Monoclinic Cu2Ga4As2Se3S from first principles

This crystal was built from CuGa2AsSe2 (I-4m2; itself a constructed crystal) by replacing 25% of the Se by S in an ordered pattern.

How was it computed?
Structure relaxed by r2SCAN in our DFT code. Also run on that structure: G0W0@r2SCAN (VASP). Relaxed separately: PBEsol (our DFT code).

Computing times, on virtual CPUs of a shared AMD EPYC server
Method | k-points | One run
r2SCAN (our DFT code) | 5×5×5 | 3.3 min on 1 CPU
PBEsol (our DFT code) | 5×5×5 | 2.2 min on 1 CPU
r2SCAN+D3(BJ) (our DFT code) | 5×5×5 | 2.4 min on 1 CPU
MVS (VASP) | 5×5×5 | not given
HSE06 (VASP) | 3×3×3 | not given
G0W0@r2SCAN (VASP) | 2×2×2 | not given
evGW0@r2SCAN (VASP) | 2×2×2 | not given
One run is the wall time to compute the 12-atom cell from scratch, at fixed geometry with those k-points, plus any analysis of its bands, orbitals and charges, which differs between methods.

The G0W0@r2SCAN gap is rough, as its basis and k-mesh aren't fully converged. The formation energy's elemental references include the S8 molecule.

Where are the atoms?
The crystal is monoclinic (C2). Its primitive cell in extended XYZ format, in Å:
12
Lattice="3.9232 3.94 0 3.9235 -3.9404 0 -1.9616 -1.97 -8.3767" pbc="T T T"
Cu 1.969 1.853 -8.301
Cu 1.954 -1.853 -8.301
Ga 5.874 -1.957 -2.788
Ga 1.973 -1.983 -2.788
Ga 3.885 0.004 -5.641
Ga 0.038 -0.005 -5.641
As 0 -1.97 -4.212
As 3.923 -1.97 -4.23
S 1.962 0 -6.998
Se 1.962 -3.94 -7.075
Se 1.962 0 -1.341
Se 5.885 0 -1.32

What is known of its stability?
At 0 K, r2SCAN finds no imaginary vibration at the zone centre.

What does the calculation predict?
Band gap (eV): r2SCAN gives 0.26, G0W0@r2SCAN gives 0.53, PBEsol gives 0.00
Formation energy (eV/atom): r2SCAN gives −0.543, PBEsol gives −0.419
Volume per atom (Å³): r2SCAN gives 21.58, PBEsol gives 21.33
Bulk modulus (GPa): PBEsol gives 72

The r2SCAN gap is so narrow that the bands may be crossed or inverted. The self-consistent evGW0@r2SCAN in the program VASP gives a band gap of 0.63 eV. The hybrid HSE06 in the program VASP disagrees on the band gap, giving 0.95 eV. MVS in the program VASP disagrees on the band gap, giving 0.92 eV.